Relaxed structures from a DFT study of Mg on Ga's site at the threading screw (c-type) dislocation in GaN (P63mc)

They can include metastable forms and reference structures, such as a clean host or a free molecule. Learned potentials proposed many of the starting structures, and made any amorphous part.

The defect in the dipole's cell (Ga335MgN336, charge +1, net moment 2 μB), relaxed in r2SCAN:
672
Lattice="17.5781 -19.2567 2.5678 20.6375 19.2567 -2.5087 0 0 10.3674" pbc="T T T"
N 15.38 13.301 -1.393
N 16.967 10.536 -1.34
N 23.314 10.561 -1.303
N 24.894 13.329 -1.289
N 20.139 10.553 -1.244
N 18.544 13.316 -1.189
N 21.72 13.324 -1.159
N 23.289 16.093 -0.985
Ga 13.754 8.702 -0.917
Ga 26.524 8.726 -0.885
N 20.111 16.086 -0.945
Ga 15.348 11.454 -0.801
Ga 15.351 5.955 -0.659
Ga 24.929 5.983 -0.676
Ga 16.946 8.705 -0.685
Ga 23.333 8.725 -0.667
Ga 24.925 11.473 -0.731
Ga 20.139 8.717 -0.599
Ga 18.537 11.462 -0.619
Ga 21.731 11.469 -0.597
Ga 16.932 14.214 -0.573
Ga 18.547 5.965 -0.511
Ga 21.739 5.977 -0.514
Ga 20.124 14.214 -0.459
Ga 23.317 14.22 -0.506
Ga 16.961 3.216 -0.33
Ga 20.151 3.225 -0.282
Ga 23.332 3.241 -0.348
N 4.256 3.234 -0.239
Ga 18.511 16.963 -0.239
Ga 21.697 16.965 -0.22
Ga 12.214 0.477 0.002
Ga 15.393 0.471 -0.017
Ga 18.575 0.472 -0.002
Ga 21.749 0.483 0.006
Ga 24.9 0.516 -0.026
N 32.863 3.242 -0.007
N 7.499 3.223 0.077
Ga 2.631 2.286 0.241
N 9.305 0.321 0.283
Ga 23.387 -2.264 0.376
Ga 5.826 2.281 0.37
Ga 34.452 2.284 0.388
N 28.261 -3.165 0.481
Ga 13.833 -2.284 0.47
N 9.05 5.949 0.511
N 31.228 5.967 0.482
Ga 26.575 -2.243 0.617
Mg 31.258 2.169 0.656
N 29.52 3.243 0.683
N 10.619 8.703 0.698
N 29.656 8.736 0.738
Ga 24.981 -5.016 0.779
N 8.957 -3.15 0.777
N 10.73 3.215 0.823
Ga 32.873 4.998 0.841
N 7.43 -5.924 0.921
Ga 12.248 -5.036 0.899
Ga 10.652 -2.273 0.907
Ga 9.048 2.395 0.883
Ga 7.391 5.035 0.883
N 28.057 5.984 0.94
N 12.221 5.945 0.976
N 13.793 8.697 1.039
Ga 10.651 -7.776 1.139
Ga 26.567 -7.782 1.08
N 31.381 -3.167 1.145
N 26.483 8.74 1.069
Ga 28.154 -5 1.185
Ga 8.984 7.784 1.154
N 15.391 11.441 1.152
N 24.898 11.5 1.224
N 5.813 -3.165 1.322
N 26.488 3.168 1.344
Ga 29.706 5.018 1.33
N 15.375 5.923 1.297
N 24.905 5.955 1.278
N 16.967 8.688 1.269
N 23.315 8.721 1.287
N 18.554 11.465 1.334
Ga 29.74 -7.789 1.445
Ga 9.065 -4.996 1.36
N 13.801 3.145 1.436
Ga 10.582 5.038 1.397
N 18.555 5.933 1.443
N 21.733 5.947 1.44
N 20.141 8.707 1.354
N 21.726 11.481 1.357
N 16.976 14.225 1.38
N 23.307 14.254 1.448
Ga 7.477 -7.775 1.499
N 34.512 -3.162 1.519
Ga 12.165 7.793 1.538
N 20.137 14.238 1.494
Ga 29.756 -2.204 1.553
N 16.974 3.167 1.627
N 23.334 3.18 1.608
Ga 28.113 7.81 1.551
Ga 13.758 10.538 1.645
Ga 31.33 -5.036 1.683
N 7.174 -0.379 1.693
N 28.298 0.362 1.675
N 20.156 3.178 1.674
Ga 26.521 10.568 1.717
N 18.546 16.996 1.714
N 21.711 17.003 1.734
Ga 5.873 -5.038 1.788
N 4.165 -0.393 1.816
Ga 28.162 2.334 1.837
Ga 26.536 5.057 1.816
Ga 15.351 7.787 1.838
Ga 24.933 7.81 1.848
Ga 15.37 13.256 1.838
Ga 7.396 -2.276 1.897
N 1.019 -0.408 1.859
N 36.056 -0.406 1.924
N 32.844 -0.343 1.875
N 15.408 0.401 1.941
N 24.986 0.408 1.935
Ga 13.758 5.038 1.869
Ga 16.953 10.528 1.89
Ga 23.333 10.559 1.927
Ga 24.924 13.317 1.939
N 29.574 -0.268 2.035
N 12.245 0.321 1.966
N 18.588 0.419 1.954
N 21.778 0.424 1.963
Ga 18.548 7.792 1.995
Ga 21.741 7.804 1.999
Ga 20.141 10.546 1.986
Ga 18.542 13.287 2.039
Ga 12.227 2.255 2.053
Ga 16.956 5.045 2.095
Ga 23.342 5.058 2.08
Ga 21.73 13.301 2.07
Ga 4.24 -2.284 2.197
Ga 32.9 -2.273 2.153
N 2.622 2.349 2.197
Ga 20.15 5.051 2.159
Ga 23.314 16.055 2.242
N 15.415 -16.032 2.312
N 18.618 -16.025 2.257
N 17.013 -2.333 2.271
N 20.208 -2.325 2.254
N 23.413 -2.325 2.334
Ga 8.78 0.359 2.312
Ga 15.387 2.295 2.314
Ga 24.945 2.314 2.275
N 5.812 2.37 2.319
Ga 20.123 16.042 2.283
N 13.83 -2.347 2.424
Ga 18.569 2.302 2.392
Ga 21.755 2.309 2.389
N 34.43 2.354 2.358
N 17.004 -13.288 2.505
N 20.215 -13.287 2.515
N 18.612 -5.068 2.479
N 21.811 -5.063 2.528
N 18.609 -10.548 2.605
N 17.01 -7.808 2.626
N 20.213 -7.807 2.613
N 15.414 -5.073 2.577
N 26.648 -2.343 2.591
Ga 2.592 0.461 2.598
Ga 5.702 0.469 2.605
N 13.796 -13.277 2.657
N 23.427 -13.294 2.699
N 15.404 -10.545 2.683
N 21.816 -10.548 2.685
N 25.009 -5.052 2.734
Ga 13.856 -0.452 2.747
Ga 17.008 -0.451 2.693
Ga 20.186 -0.445 2.695
Ga 23.374 -0.434 2.719
Ga 26.577 -0.431 2.741
Ga 34.47 0.457 2.688
Ga 37.645 0.455 2.671
Ga 17.018 -16.974 2.809
N 13.808 -7.806 2.791
N 23.413 -7.801 2.753
Ga 31.362 0.596 2.759
N 31.172 2.462 2.762
N 7.433 5.038 2.837
N 32.845 5.092 2.808
N 25.015 -10.553 2.918
N 12.198 -10.532 2.909
N 12.222 -5.072 2.853
N 10.666 -2.359 2.877
N 8.98 2.227 2.854
N 26.601 -7.802 3.035
Ga 18.616 -3.2 2.971
Ga 21.802 -3.19 3.008
Ga 4.199 3.21 2.987
Ga 15.413 -14.227 3.125
Ga 18.605 -14.221 3.063
N 10.608 -7.764 3.096
N 28.2 -5.068 3.142
Ga 15.443 -3.207 3.058
Ga 10.808 -0.497 3.082
N 9.031 7.762 3.112
Ga 21.791 -14.222 3.154
Ga 17.013 -11.47 3.236
Ga 20.2 -11.466 3.241
Ga 17.026 -5.959 3.197
Ga 20.207 -5.952 3.177
Ga 24.998 -3.169 3.182
Ga 32.844 3.217 3.241
Ga 15.428 -8.716 3.338
Ga 18.612 -8.712 3.253
Ga 21.796 -8.707 3.321
Ga 23.389 -5.943 3.306
N 9.011 -4.976 3.323
Ga 12.295 -3.226 3.345
Ga 7.374 3.165 3.295
N 29.623 5.044 3.295
Ga 13.827 -11.468 3.387
Ga 23.382 -11.468 3.405
N 29.785 -7.801 3.401
Ga 13.849 -5.968 3.376
N 10.63 4.973 3.361
Ga 24.972 -8.711 3.537
N 7.434 -7.748 3.456
N 29.925 -2.489 3.484
N 12.205 7.755 3.496
N 28.065 7.802 3.507
Ga 12.237 -8.705 3.568
Ga 26.554 -5.955 3.602
N 31.415 -5.088 3.632
N 13.791 10.529 3.601
Ga 10.65 -11.473 3.682
Ga 10.652 -5.934 3.724
N 5.844 -4.975 3.746
Ga 28.188 -3.242 3.703
Ga 8.979 5.928 3.737
Ga 31.285 5.949 3.701
N 26.486 10.567 3.673
N 27.967 2.247 3.794
N 13.8 4.991 3.827
N 26.464 5.04 3.772
N 15.379 7.766 3.794
N 24.897 7.802 3.802
N 16.966 10.536 3.843
N 15.377 13.302 3.79
Ga 9.063 -8.696 3.902
Ga 28.149 -8.712 3.869
N 7.425 -2.158 3.857
Ga 29.668 3.205 3.888
N 18.555 7.78 3.948
Ga 10.572 8.701 3.925
N 20.139 10.552 3.94
N 23.313 10.562 3.881
N 24.893 13.33 3.895
Ga 29.749 -5.971 4.031
Ga 9.063 -3.162 3.99
N 12.253 2.19 4.002
Ga 10.606 3.169 4.047
N 16.969 5.013 4.049
N 23.307 5.038 4.034
N 21.727 7.794 3.952
Ga 29.702 8.719 3.964
N 18.545 13.312 3.994
N 21.72 13.324 4.024
Ga 7.475 -5.931 4.148
N 32.987 -2.268 4.098
Ga 29.724 -0.711 4.13
N 20.142 5.027 4.112
N 4.251 -2.232 4.153
N 24.875 2.28 4.226
Ga 12.163 5.943 4.204
Ga 28.111 5.973 4.162
N 20.112 16.084 4.239
N 23.289 16.093 4.198
N 15.387 2.249 4.268
N 18.561 2.265 4.346
N 21.729 2.274 4.343
Ga 13.754 8.703 4.267
Ga 26.522 8.728 4.298
Ga 31.393 -3.306 4.396
Ga 15.347 11.454 4.382
Ga 5.886 -3.178 4.549
N 5.838 0.536 4.535
Ga 15.352 5.956 4.525
Ga 24.926 5.985 4.506
Ga 16.945 8.705 4.499
Ga 23.331 8.726 4.516
Ga 24.923 11.474 4.453
N 16.972 -0.488 4.648
N 20.155 -0.482 4.649
N 2.64 0.501 4.551
N 34.491 0.485 4.644
N 37.669 0.492 4.626
Ga 26.513 3.251 4.56
Ga 20.138 8.717 4.585
Ga 18.537 11.46 4.564
Ga 21.731 11.469 4.587
Ga 16.934 14.207 4.61
Ga 34.524 -3.231 4.742
N 13.761 -0.498 4.702
N 23.311 -0.48 4.671
N 26.395 -0.48 4.698
N 31.294 0.377 4.7
Ga 13.761 3.211 4.664
Ga 18.547 5.965 4.672
Ga 21.736 5.978 4.669
Ga 20.124 14.212 4.725
Ga 23.317 14.22 4.678
N 17.004 -16.916 4.766
Ga 23.327 3.244 4.834
N 18.597 -3.225 4.926
Ga 7.473 -0.405 4.936
Ga 28.002 0.519 4.896
N 4.249 3.239 4.944
Ga 16.961 3.217 4.854
Ga 20.147 3.226 4.902
Ga 18.511 16.957 4.945
N 18.606 -14.175 5.018
N 15.386 -3.226 5.014
N 21.802 -3.223 4.964
N 10.425 -0.349 5.04
Ga 21.697 16.964 4.964
N 15.405 -14.177 5.082
N 21.806 -14.172 5.108
N 20.211 -5.964 5.131
N 25.012 -3.22 5.142
Ga 1.047 -0.461 5.088
Ga 4.242 -0.453 5.054
Ga 32.903 -0.512 5.087
Ga 36.08 -0.471 5.15
N 17.007 -11.441 5.19
N 20.21 -11.44 5.194
N 18.61 -8.703 5.207
N 17.003 -5.963 5.151
Ga 12.196 0.484 5.209
Ga 15.385 0.472 5.172
Ga 18.568 0.472 5.182
Ga 21.736 0.484 5.189
Ga 24.873 0.518 5.162
N 32.823 3.224 5.213
N 13.805 -11.436 5.342
N 15.404 -8.7 5.292
N 21.816 -8.708 5.275
N 13.792 -5.957 5.332
N 23.418 -5.965 5.263
N 12.156 -3.197 5.307
N 7.491 3.226 5.259
N 23.415 -11.459 5.36
N 9.239 0.419 5.407
Ga 2.626 2.288 5.425
Ga 15.406 -16.056 5.536
Ga 18.596 -16.05 5.485
N 12.198 -8.697 5.524
N 25.014 -8.722 5.494
Ga 17.007 -2.283 5.5
Ga 20.193 -2.278 5.482
N 10.605 -11.456 5.64
N 26.614 -5.964 5.561
Ga 23.378 -2.264 5.558
Ga 5.816 2.288 5.557
Ga 34.462 2.267 5.576
Ga 17.008 -13.302 5.733
Ga 20.192 -13.297 5.743
N 10.587 -5.932 5.682
Ga 18.61 -5.035 5.708
N 28.233 -3.185 5.662
Ga 13.822 -2.282 5.654
N 9.052 5.946 5.695
N 31.228 5.967 5.662
Ga 18.606 -10.545 5.835
N 28.197 -8.729 5.826
Ga 20.204 -7.789 5.843
Ga 15.425 -5.038 5.807
Ga 21.796 -5.03 5.757
Ga 26.553 -2.242 5.787
Ga 13.828 -13.298 5.879
Ga 23.378 -13.309 5.924
Ga 15.423 -10.546 5.912
Ga 21.793 -10.546 5.913
N 9.018 -8.695 5.858
Ga 17.018 -7.791 5.856
Ga 31.271 2.263 5.856
N 29.583 3.204 5.85
N 10.619 8.701 5.881
N 29.656 8.731 5.921
Ga 13.832 -7.792 6.02
Ga 23.388 -7.787 5.982
N 29.788 -5.957 5.988
Ga 24.975 -5.02 5.963
N 8.941 -3.145 5.964
N 10.734 3.214 6.02
Ga 32.874 5.027 6.042
Ga 24.976 -10.555 6.146
Ga 12.237 -10.545 6.136
N 7.427 -5.924 6.104
Ga 12.241 -5.029 6.083
Ga 10.63 -2.269 6.121
Ga 9.04 2.396 6.077
Ga 7.389 5.037 6.067
N 28.065 5.965 6.119
N 12.222 5.945 6.16
N 13.793 8.696 6.222
Ga 10.649 -7.774 6.323
Ga 26.563 -7.788 6.262
N 31.366 -3.163 6.331
Ga 8.984 7.782 6.338
N 26.486 8.731 6.253
N 15.391 11.438 6.335
Ga 28.142 -5.014 6.365
N 24.899 11.496 6.408
Ga 9.059 -4.995 6.546
N 5.811 -3.164 6.507
N 26.503 3.172 6.522
Ga 29.715 5.021 6.505
N 15.374 5.921 6.482
N 24.906 5.954 6.462
N 16.966 8.687 6.453
N 20.141 8.706 6.538
N 23.316 8.72 6.471
N 18.555 11.463 6.518
N 21.726 11.48 6.54
Ga 29.738 -7.792 6.628
N 13.8 3.138 6.625
Ga 10.583 5.037 6.588
N 18.554 5.933 6.627
N 21.733 5.947 6.624
N 16.977 14.219 6.564
N 23.308 14.252 6.632
Ga 7.476 -7.774 6.682
N 34.516 -3.174 6.699
Ga 29.7 -2.23 6.701
Ga 12.165 7.792 6.723
Ga 28.116 7.801 6.732
N 20.137 14.237 6.678
N 16.973 3.166 6.811
N 23.335 3.183 6.792
Ga 13.757 10.536 6.829
Ga 31.323 -5.038 6.864
N 7.163 -0.377 6.871
N 28.201 0.371 6.883
N 20.156 3.179 6.858
Ga 26.521 10.562 6.901
N 18.542 16.993 6.898
N 21.711 17.002 6.918
Ga 5.871 -5.036 6.971
N 1.021 -0.41 7.044
N 4.164 -0.392 7.005
Ga 28.152 2.315 7.015
Ga 26.536 5.056 6.998
Ga 15.35 7.785 7.022
Ga 24.933 7.808 7.032
Ga 15.37 13.253 7.022
Ga 7.389 -2.262 7.085
N 32.885 -0.388 7.052
N 36.064 -0.412 7.109
N 15.406 0.396 7.127
N 18.585 0.419 7.138
N 21.77 0.425 7.147
N 24.961 0.417 7.126
Ga 13.756 5.033 7.054
Ga 16.953 10.527 7.074
Ga 23.333 10.557 7.11
Ga 24.923 13.313 7.122
N 12.233 0.292 7.157
Ga 12.23 2.229 7.245
Ga 18.548 7.791 7.179
Ga 21.741 7.804 7.183
Ga 20.141 10.545 7.171
Ga 18.543 13.285 7.224
Ga 32.903 -2.301 7.336
N 29.446 -0.297 7.259
Ga 16.955 5.043 7.279
Ga 20.15 5.052 7.343
Ga 23.342 5.06 7.264
Ga 21.73 13.301 7.253
N 18.612 -16.022 7.44
Ga 4.24 -2.283 7.38
N 20.206 -2.325 7.438
N 2.621 2.349 7.381
Ga 23.314 16.054 7.425
N 15.401 -16.026 7.493
N 17.013 -2.335 7.454
N 23.407 -2.323 7.517
Ga 8.799 0.348 7.506
Ga 15.387 2.29 7.499
Ga 24.947 2.32 7.456
N 34.453 2.339 7.532
N 5.806 2.372 7.507
Ga 20.121 16.043 7.466
N 13.832 -2.36 7.606
Ga 18.569 2.301 7.576
Ga 21.756 2.31 7.572
N 17.002 -13.288 7.688
N 20.213 -13.285 7.698
N 18.612 -5.07 7.662
N 21.81 -5.063 7.712
N 13.793 -13.286 7.837
N 18.609 -10.548 7.789
N 17.011 -7.811 7.809
N 20.212 -7.807 7.797
N 15.417 -5.078 7.76
N 26.634 -2.337 7.769
Ga 2.593 0.461 7.782
Ga 5.711 0.469 7.789
N 23.426 -13.293 7.88
N 15.404 -10.55 7.866
N 21.816 -10.548 7.868
N 23.413 -7.802 7.937
N 25.006 -5.051 7.919
Ga 13.845 -0.462 7.927
Ga 17.006 -0.453 7.877
Ga 20.182 -0.445 7.879
Ga 23.364 -0.432 7.903
Ga 26.554 -0.422 7.9
Ga 34.48 0.444 7.88
Ga 31.372 0.522 7.854
Ga 37.649 0.454 7.855
N 31.247 2.4 7.853
Ga 17.012 -16.972 7.99
N 13.812 -7.815 7.974
N 12.231 -5.091 8.034
N 8.963 2.263 8.041
N 7.423 5.055 8.021
N 32.845 5.09 7.987
N 25.015 -10.555 8.102
N 12.199 -10.537 8.093
N 10.681 -2.423 8.076
Ga 18.604 -14.22 8.247
N 26.598 -7.805 8.218
Ga 15.446 -3.211 8.241
Ga 18.616 -3.202 8.154
Ga 21.8 -3.191 8.191
Ga 4.196 3.212 8.171
Ga 15.414 -14.226 8.312
Ga 21.789 -14.219 8.338
N 10.609 -7.772 8.279
N 28.191 -5.078 8.324
Ga 10.715 -0.541 8.278
N 9.031 7.766 8.295
Ga 17.014 -11.472 8.42
Ga 20.199 -11.465 8.425
Ga 18.613 -8.713 8.437
Ga 17.028 -5.962 8.381
Ga 20.207 -5.953 8.361
Ga 24.993 -3.168 8.363
Ga 32.891 3.21 8.438
Ga 15.43 -8.721 8.522
Ga 21.795 -8.707 8.505
Ga 23.387 -5.943 8.49
N 9.009 -4.996 8.505
Ga 12.308 -3.248 8.537
Ga 7.371 3.181 8.469
N 10.628 4.975 8.547
N 29.634 5.032 8.465
Ga 13.828 -11.471 8.571
Ga 23.381 -11.467 8.589
N 7.433 -7.755 8.639
N 29.784 -7.804 8.585
Ga 13.854 -5.978 8.56
N 29.902 -2.526 8.646
Ga 24.971 -8.714 8.721
N 12.205 7.755 8.68
N 28.069 7.796 8.688
Ga 12.239 -8.709 8.751
Ga 26.548 -5.96 8.787
N 31.412 -5.097 8.813
N 13.791 10.53 8.785
Ga 10.65 -11.471 8.867
Ga 10.656 -5.942 8.906
N 5.843 -4.983 8.929
Ga 28.162 -3.257 8.884
Ga 8.976 5.931 8.919
Ga 31.293 5.945 8.894
N 26.488 10.565 8.856
N 7.429 -2.182 9.043
N 27.977 2.24 8.973
N 13.797 4.989 9.011
N 26.472 5.034 8.956
N 15.379 7.765 8.977
N 24.899 7.799 8.986
Ga 9.063 -8.7 9.085
Ga 28.148 -8.715 9.053
Ga 29.639 3.232 9.131
N 18.556 7.779 9.131
N 21.728 7.793 9.136
Ga 10.573 8.702 9.109
Ga 29.704 8.717 9.149
Ga 29.746 -5.975 9.215
Ga 9.074 -3.183 9.163
N 12.24 2.182 9.191
Ga 10.567 3.151 9.192
N 16.97 5.013 9.233
N 23.311 5.036 9.218
Ga 7.474 -5.939 9.332
N 32.984 -2.294 9.28
N 4.253 -2.236 9.336
Ga 29.737 -0.764 9.26
N 20.144 5.026 9.296
N 24.885 2.279 9.408
Ga 12.16 5.94 9.387
Ga 28.115 5.973 9.356
N 15.386 2.249 9.452
N 18.563 2.265 9.53
N 21.734 2.273 9.526
Ga 31.387 -3.32 9.579
Ga 5.885 -3.189 9.73
N 2.646 0.498 9.735
N 5.866 0.521 9.726
N 16.98 -0.488 9.832
N 20.166 -0.481 9.834
N 31.241 0.282 9.769
N 34.463 0.474 9.833
N 37.664 0.489 9.81
Ga 13.755 3.209 9.843
Ga 26.512 3.256 9.759
N 17.009 -16.918 9.947
Ga 34.523 -3.238 9.928
N 13.779 -0.505 9.885
N 23.334 -0.479 9.857
N 26.458 -0.467 9.872
N 18.602 -3.225 10.11
N 21.81 -3.221 10.148
Ga 7.507 -0.441 10.099
Ga 28.009 0.59 10.089
N 18.605 -14.175 10.202
N 15.395 -3.229 10.198
Ga 4.25 -0.457 10.234
N 15.404 -14.18 10.268
N 21.803 -14.17 10.292
N 17.007 -5.965 10.335
N 20.214 -5.963 10.315
N 25.028 -3.21 10.326
Ga 1.047 -0.462 10.271
Ga 32.866 -0.53 10.261
Ga 36.067 -0.471 10.333
N 10.499 -0.429 10.267
N 17.007 -11.442 10.374
N 20.21 -11.439 10.378
N 18.611 -8.703 10.391
N 23.423 -5.961 10.447
N 23.412 -11.451 10.543
N 13.805 -11.439 10.525
N 15.406 -8.703 10.476
N 21.817 -8.704 10.459
N 13.799 -5.964 10.516
N 12.18 -3.215 10.499
Ga 15.417 -16.06 10.723
Ga 18.599 -16.05 10.669
N 12.199 -8.7 10.708
N 25.017 -8.718 10.678
N 26.622 -5.956 10.747
Ga 17.012 -2.283 10.683
Ga 20.199 -2.278 10.666
N 10.606 -11.461 10.824
Ga 17.008 -13.302 10.918
Ga 20.191 -13.295 10.927
N 10.592 -5.935 10.865
Ga 18.612 -5.035 10.892
Ga 21.799 -5.028 10.941
Ga 18.606 -10.545 11.019
N 9.019 -8.698 11.041
N 28.198 -8.727 11.01
Ga 17.019 -7.791 11.04
Ga 20.204 -7.787 11.027
Ga 15.428 -5.04 10.99
Ga 13.829 -13.299 11.071
Ga 23.373 -13.301 11.108
Ga 15.423 -10.547 11.097
Ga 21.792 -10.542 11.098
Ga 13.834 -7.795 11.205
Ga 23.39 -7.784 11.166
N 29.793 -5.954 11.172
Ga 24.977 -10.551 11.33
Ga 12.238 -10.547 11.321
